Relaxed structures from a DFT study of the aqueous equilibrium [Ni(NH3)3(H2O)3]²⁺ ⇌ [Ni(NH3)3(OH)(H2O)2]⁺ + H⁺

They can include metastable forms and fragments. Learned potentials proposed many of the starting structures.

A dissolved species (15 H, 3 N, 1 Ni and 3 O atoms, charge +2, triplet), relaxed in B3LYP-D4 in a continuum of water:
22
pbc="F F F"
Ni -0.104 0.061 -0.011
N 1.156 0.246 1.647
H 1.559 1.184 1.715
H 1.942 -0.409 1.613
H 0.671 0.072 2.531
N 1.468 0.222 -1.381
H 1.187 -0.067 -2.321
H 1.82 1.179 -1.462
H 2.268 -0.361 -1.122
N -0.046 -2.029 0.014
H 0.911 -2.392 0.033
H -0.5 -2.443 -0.804
H -0.521 -2.413 0.836
O -1.83 0.106 1.292
O -0.419 2.198 -0.112
O -1.584 0.005 -1.587
H -1.756 -0.454 2.082
H -2.628 -0.207 0.836
H -0.922 2.523 0.652
H 0.391 2.733 -0.125
H -1.397 -0.622 -2.304
H -1.665 0.869 -2.022

A dissolved species (13 H, 3 N, 1 Ni and 2 O atoms, charge +2, triplet), relaxed in B3LYP-D4 in a continuum of water:
19
pbc="F F F"
Ni -0.156 0.198 -0.19
N 1.248 0.276 -1.697
H 2.155 0.619 -1.368
H 1.42 -0.64 -2.12
H 0.961 0.899 -2.458
N -1.842 0.483 0.96
H -2.504 1.129 0.519
H -2.353 -0.389 1.126
H -1.624 0.874 1.881
N 0.839 -1.083 1.059
H 1.851 -0.928 1.04
H 0.684 -2.06 0.798
H 0.542 -0.985 2.034
O 0.612 2.022 0.556
O -1.233 -1.211 -1.342
H 0.415 2.234 1.483
H 1.569 2.158 0.462
H -1.879 -1.763 -0.871
H -0.704 -1.832 -1.87

A dissolved species (15 H, 3 N, 1 Ni and 3 O atoms, charge +2, triplet), relaxed in B3LYP-D4 in a continuum of water:
22
pbc="F F F"
Ni -0.024 0.066 -0.065
N 1.688 -0.4 1.041
H 1.642 -0.048 2.001
H 1.842 -1.41 1.109
H 2.534 -0.002 0.625
N -1.219 -1.313 0.954
H -0.767 -2.227 1.041
H -2.113 -1.474 0.483
H -1.44 -1.005 1.904
N 0.44 -1.276 -1.598
H 0.773 -2.175 -1.242
H -0.377 -1.475 -2.181
H 1.168 -0.923 -2.225
O 0.991 1.641 -1.14
O -1.758 0.723 -1.181
O -0.487 1.64 1.347
H 1.863 1.399 -1.491
H -0.444 1.371 2.278
H -1.562 1.526 -1.691
H -2.527 0.955 -0.635
H 1.156 2.407 -0.566
H -1.382 1.998 1.231

A dissolved species (15 H, 3 N, 1 Ni and 3 O atoms, charge +2, triplet), relaxed in B3LYP-D4 in a continuum of water:
22
pbc="F F F"
Ni -0.061 0.024 -0.033
N 1.639 -0.439 1.093
H 1.859 -1.438 1.06
H 2.471 0.055 0.761
H 1.529 -0.198 2.081
N -1.219 -1.461 0.869
H -0.719 -2.35 0.95
H -2.078 -1.657 0.348
H -1.503 -1.196 1.815
N 0.496 -1.204 -1.63
H 0.836 -2.118 -1.32
H -0.292 -1.38 -2.257
H 1.24 -0.794 -2.202
O 0.922 1.688 -1.006
O -1.799 0.676 -1.145
O -0.677 1.436 1.492
H 1.827 1.499 -1.303
H 0.048 1.94 1.895
H -1.641 1.53 -1.58
H -2.597 0.811 -0.61
H 1.006 2.465 -0.429
H -1.287 2.109 1.149

A dissolved species (11 H, 3 N, 1 Ni and 1 O atoms, charge +2, singlet), relaxed in B3LYP-D4 in a continuum of water:
16
pbc="F F F"
Ni 0.077 -0.055 0.085
N 1.226 -0.03 -1.468
H 2.217 -0.009 -1.2
H 1.087 -0.884 -2.021
H 1.083 0.759 -2.104
N -1.049 -0.093 1.649
H -1.126 0.838 2.074
H -2.003 -0.398 1.426
H -0.697 -0.721 2.378
N -1.058 1.25 -0.723
H -0.547 2.128 -0.875
H -1.895 1.485 -0.182
H -1.38 0.93 -1.644
O 1.237 -1.363 0.928
H 0.8 -2.179 1.232
H 2.027 -1.658 0.444

A dissolved species (11 H, 3 N, 1 Ni and 1 O atoms, charge +2, singlet), relaxed in B3LYP-D4 in a continuum of water:
16
pbc="F F F"
Ni -0.006 0.125 -0.067
N -0.622 -1.506 0.716
H -0.57 -1.46 1.74
H -0.034 -2.295 0.423
H -1.588 -1.754 0.481
N 1.694 -0.128 0.812
H 1.598 -0.112 1.834
H 2.374 0.598 0.566
H 2.12 -1.028 0.568
N -1.697 0.378 -0.953
H -1.954 -0.419 -1.547
H -1.677 1.21 -1.55
H -2.461 0.506 -0.28
O 0.587 1.797 -0.866
H 1.037 2.415 -0.262
H 1.198 1.673 -1.615

A dissolved species (11 H, 3 N, 1 Ni and 1 O atoms, charge +2, singlet), relaxed in B3LYP-D4 in a continuum of water:
16
pbc="F F F"
Ni 0.078 -0.106 0.044
N -0.585 1.465 -0.815
H -0.256 1.598 -1.776
H -1.611 1.447 -0.854
H -0.321 2.308 -0.293
N 0.905 -0.681 -1.6
H 0.229 -0.76 -2.367
H 1.365 -1.592 -1.508
H 1.624 -0.015 -1.905
N -0.77 0.473 1.681
H -1.714 0.844 1.527
H -0.228 1.223 2.126
H -0.863 -0.276 2.374
O 0.836 -1.671 0.909
H 0.508 -2.527 0.581
H 0.802 -1.731 1.878

A dissolved species (11 H, 3 N, 1 Ni and 1 O atoms, charge +2, singlet), relaxed in B3LYP-D4 in a continuum of water:
16
pbc="F F F"
Ni 0.138 -0.027 -0.001
N -0.276 -0.956 -1.645
H -1.062 -1.608 -1.554
H -0.531 -0.287 -2.38
H 0.511 -1.506 -2.006
N 0.545 0.873 1.657
H 0.116 0.399 2.459
H 1.549 0.928 1.853
H 0.189 1.836 1.656
N -1.722 -0.011 0.437
H -2.036 -0.956 0.688
H -1.968 0.601 1.22
H -2.292 0.291 -0.361
O 2.027 -0.052 -0.442
H 2.535 0.75 -0.226
H 2.278 -0.276 -1.354

A dissolved species (11 H, 3 N, 1 Ni and 1 O atoms, charge +2, singlet), relaxed in B3LYP-D4 in a continuum of water:
16
pbc="F F F"
Ni 0.135 -0.013 -0.004
N -0.294 -0.199 -1.874
H -0.782 -1.082 -2.063
H -0.909 0.555 -2.197
H 0.536 -0.182 -2.474
N -1.719 -0.06 0.455
H -1.987 0.775 0.988
H -1.92 -0.871 1.052
H -2.358 -0.117 -0.344
N 0.567 0.187 1.866
H 0.165 1.042 2.267
H 0.221 -0.597 2.43
H 1.58 0.235 2.004
O 2.044 0.033 -0.381
H 2.356 0.902 -0.689
H 2.366 -0.609 -1.038

A dissolved species with 12 outer waters (39 H, 3 N, 1 Ni and 15 O atoms, charge +2, triplet), relaxed in B3LYP-D4 in a continuum of water:
58
pbc="F F F"
Ni 0.595 -0.364 0.035
N 2.011 0.06 1.528
H 2.366 1.015 1.446
H 2.822 -0.56 1.487
H 1.614 -0.025 2.467
N 1.958 -0.089 -1.539
H 2.204 -0.971 -1.992
H 1.572 0.516 -2.267
H 2.832 0.344 -1.234
N 0.979 -2.433 0.163
H 1.972 -2.646 0.048
H 0.478 -2.97 -0.549
H 0.7 -2.818 1.068
O -1.024 -0.54 1.464
O 0.105 1.735 -0.038
O -0.947 -0.81 -1.398
H -0.772 -0.376 2.408
H -1.43 -1.427 1.399
H -0.11 2.089 0.861
H 0.883 2.271 -0.35
H -0.638 -1.36 -2.164
H -1.397 -0.01 -1.746
O -3.313 0.849 0.7
H -3.065 1.201 -0.184
H -2.491 0.396 1.004
O 2.21 3.196 -0.851
H 3.065 2.731 -0.667
H 2.202 3.342 -1.808
O 5.477 0.385 -2.357
H 6.116 -0.294 -2.088
H 4.745 -0.114 -2.754
O -0.482 2.681 2.47
H -1.452 2.901 2.476
H -0.021 3.499 2.71
O -3.167 2.988 2.402
H -3.318 2.25 1.758
H -3.489 3.786 1.956
O -4.829 -1.437 0.333
H -5.336 -1.608 1.141
H -4.378 -0.572 0.49
O -1.398 -4.546 -1.674
H -1.8 -3.976 -0.974
H -0.824 -5.166 -1.201
O -0.089 -2.644 -3.171
H -0.459 -2.649 -4.066
H -0.534 -3.394 -2.701
O -2.064 1.671 -1.643
H -1.253 1.909 -1.126
H -2.177 2.351 -2.323
O -0.154 0.348 3.851
H -0.724 0.298 4.633
H -0.259 1.267 3.502
O -2.335 -2.659 0.099
H -3.275 -2.383 0.198
H -1.944 -1.97 -0.488
O 4.581 1.961 -0.276
H 4.548 1.408 0.52
H 4.912 1.364 -0.99

A dissolved species (14 H, 3 N, 1 Ni and 3 O atoms, charge +1, triplet), relaxed in B3LYP-D4 in a continuum of water:
21
pbc="F F F"
Ni 0.161 0.067 0.008
N -1.715 0.808 -0.593
H -2.288 1.096 0.204
H -1.624 1.627 -1.198
H -2.262 0.117 -1.112
N -0.696 -1.682 0.797
H -1.427 -2.067 0.193
H -0.006 -2.426 0.93
H -1.128 -1.518 1.71
N 0.574 -0.792 -1.857
H 1.338 -1.47 -1.8
H -0.227 -1.285 -2.261
H 0.859 -0.085 -2.539
O 1.144 1.847 -0.253
O 0.061 1.249 1.997
O 2.097 -0.645 0.764
H 0.668 2.43 -0.86
H -0.809 1.642 2.164
H 2.71 0.104 0.689
H 2.074 -0.849 1.712
H 0.497 1.832 1.305

A dissolved species (12 H, 3 N, 1 Ni and 2 O atoms, charge +1, triplet), relaxed in B3LYP-D4 in a continuum of water:
18
pbc="F F F"
Ni 0.304 0.144 0.336
N -0.152 0.567 -1.639
H 0.416 0.023 -2.294
H -1.131 0.375 -1.868
H 0.012 1.554 -1.856
N -0.41 -1.823 0.275
H -1.388 -1.875 -0.02
H 0.123 -2.413 -0.37
H -0.359 -2.277 1.191
N -1.522 0.838 1.119
H -2.335 0.431 0.648
H -1.61 1.854 1.036
H -1.618 0.618 2.114
O 2.266 -0.7 -0.149
O 1.36 1.57 1.151
H 2.32 -1.169 -0.997
H 2.915 0.019 -0.213
H 0.809 2.264 1.537

A dissolved species (10 H, 3 N, 1 Ni and 1 O atoms, charge +1, triplet), relaxed in B3LYP-D4 in a continuum of water:
15
pbc="F F F"
Ni -0.012 0.367 -0.595
N -1.046 -1.405 -0.512
H -1.159 -1.744 0.448
H -0.571 -2.146 -1.034
H -1.988 -1.325 -0.906
N -1.12 1.272 0.886
H -2.076 1.487 0.587
H -0.707 2.154 1.201
H -1.202 0.675 1.714
N 1.621 -0.138 0.544
H 2.244 -0.783 0.051
H 1.357 -0.593 1.423
H 2.183 0.681 0.793
O 0.763 0.829 -2.26
H 1.713 0.669 -2.34

A dissolved species (14 H, 3 N, 1 Ni and 3 O atoms, charge +1, triplet), relaxed in B3LYP-D4 in a continuum of water:
21
pbc="F F F"
Ni 0.082 -0.005 0.004
N -0.793 -0.967 1.644
H -0.782 -1.984 1.539
H -0.293 -0.757 2.512
H -1.768 -0.697 1.794
N -0.628 1.884 0.56
H -0.504 2.571 -0.188
H -1.622 1.884 0.799
H -0.129 2.248 1.376
N -1.519 -0.4 -1.281
H -1.548 -1.382 -1.565
H -1.467 0.153 -2.14
H -2.425 -0.193 -0.854
O 1.986 0.181 0.768
O 1.132 -1.938 -0.494
O 1.316 1 -1.607
H 2.043 0.55 1.66
H 1.84 -1.498 0.035
H 1.473 -1.973 -1.402
H 1.632 0.387 -2.288
H 1.974 0.936 -0.87

A dissolved species (10 H, 3 N, 1 Ni and 1 O atoms, charge +1, singlet), relaxed in B3LYP-D4 in a continuum of water:
15
pbc="F F F"
Ni -0.054 -0.124 -0.275
N 1.319 -1.485 -0.365
H 1.22 -2.192 0.37
H 2.267 -1.102 -0.282
H 1.26 -1.967 -1.266
N 0.555 0.42 1.49
H 0.804 1.414 1.505
H 1.372 -0.089 1.838
H -0.185 0.296 2.19
N -1.448 1.225 -0.228
H -1.5 1.77 0.637
H -2.37 0.797 -0.362
H -1.324 1.898 -0.992
O -0.585 -0.688 -1.962
H -1.333 -0.173 -2.296

A dissolved species (10 H, 3 N, 1 Ni and 1 O atoms, charge +1, singlet), relaxed in B3LYP-D4 in a continuum of water:
15
pbc="F F F"
Ni 0.054 0.167 -0.251
N -0.606 -0.72 1.35
H -0.607 -1.74 1.238
H -1.557 -0.458 1.624
H -0.004 -0.517 2.155
N 1.712 -0.836 -0.15
H 1.787 -1.488 0.636
H 2.514 -0.201 -0.081
H 1.851 -1.388 -1.003
N -1.582 1.19 -0.392
H -2.403 0.595 -0.544
H -1.516 1.829 -1.188
H -1.776 1.753 0.442
O 0.624 1.048 -1.782
H 1.509 0.767 -2.054

A dissolved species (10 H, 3 N, 1 Ni and 1 O atoms, charge +1, singlet), relaxed in B3LYP-D4 in a continuum of water:
15
pbc="F F F"
Ni 0.185 0.219 -0.125
N -1.125 -1.141 0.341
H -1.682 -1.486 -0.445
H -1.791 -0.782 1.034
H -0.68 -1.962 0.766
N -0.503 0.299 -1.932
H 0.02 0.998 -2.466
H -1.493 0.562 -1.967
H -0.417 -0.594 -2.428
N 0.895 0.165 1.679
H 1.751 -0.399 1.705
H 1.15 1.099 2.016
H 0.261 -0.234 2.378
O 1.419 1.505 -0.641
H 2.01 1.752 0.084

A dissolved species with 12 outer waters (38 H, 3 N, 1 Ni and 15 O atoms, charge +1, triplet), relaxed in B3LYP-D4 in a continuum of water:
57
pbc="F F F"
Ni -0.347 0.336 -0.114
N -1.623 -0.832 1.103
H -1.545 -1.83 0.902
H -1.407 -0.714 2.095
H -2.606 -0.581 0.981
N -1.541 2.049 0.247
H -1.171 2.895 -0.19
H -2.485 1.902 -0.121
H -1.641 2.255 1.244
N -1.536 -0.123 -1.808
H -1.534 -1.115 -2.061
H -1.237 0.388 -2.64
H -2.51 0.139 -1.631
O 0.923 0.701 1.5
O 0.891 -1.387 -0.615
O 1.056 1.5 -1.356
H 1.81 0.739 1.116
H 1.769 -1.446 -0.175
H 1.048 -1.504 -1.588
H 1.969 1.179 -1.147
H 1.045 2.44 -1.043
O 0.73 3.12 2.287
H 1.462 3.301 2.894
H 0.823 2.125 2.012
O -1.386 -3.194 -2.599
H -1.707 -3.947 -3.117
H -1.127 -3.565 -1.725
O -0.23 -3.847 -0.156
H -0.41 -3.875 0.811
H 0.21 -2.972 -0.278
O 1.312 -1.465 2.805
H 1.569 -1.245 3.712
H 1.09 -0.568 2.342
O 0.978 4.02 -0.286
H 0.952 3.796 0.68
H 1.781 4.546 -0.409
O 1.014 -1.848 -3.273
H 0.858 -0.948 -3.642
H 0.14 -2.293 -3.227
O -0.393 -3.611 2.633
H -1.262 -3.333 2.958
H 0.18 -2.808 2.721
O 0.919 0.828 -4.018
H 0.928 1.176 -3.093
H 0.127 1.208 -4.426
O -4.264 0.975 -0.818
H -4.943 1.352 -1.399
H -4.764 0.487 -0.146
O -1.739 2.846 3.443
H -2.192 3.702 3.424
H -0.832 3.032 3.095
O 3.227 -1.612 0.869
H 2.664 -1.664 1.682
H 3.676 -2.467 0.789
O 3.587 0.614 -0.768
H 4.129 1.288 -0.331
H 3.566 -0.145 -0.145
